Relaxed surfaces of Cd3S6Na2 (C2)

Miller indices refer to the conventional cell with roughly a = 5.8 Å, b = 5.8 Å, c = 15.5 Å, beta = 92.4°. A slab's termination, or an adsorbate's site, needn't be the most stable one. Unless it was free, the lattice is the bulk crystal's, which may come from another functional.

A (001) slab (3 Cd, 2 Na and 6 S atoms), relaxed in r2SCAN+rVV10:
11
Lattice="4.058 0 0 0.0066 4.058 0 0 0 27.626" pbc="T T F"
S 2.29 4.047 7.44
Na 0.247 2.018 7.466
S 1.483 4.018 9.386
Cd 2.19 1.985 10.78
S 0.103 2.005 12.306
Cd 0.024 4.041 13.813
S 2.059 3.958 15.32
Cd 2.076 1.872 16.846
S 0.044 2.582 18.24
S 0.014 1.775 20.186
Na 2.047 3.815 20.16
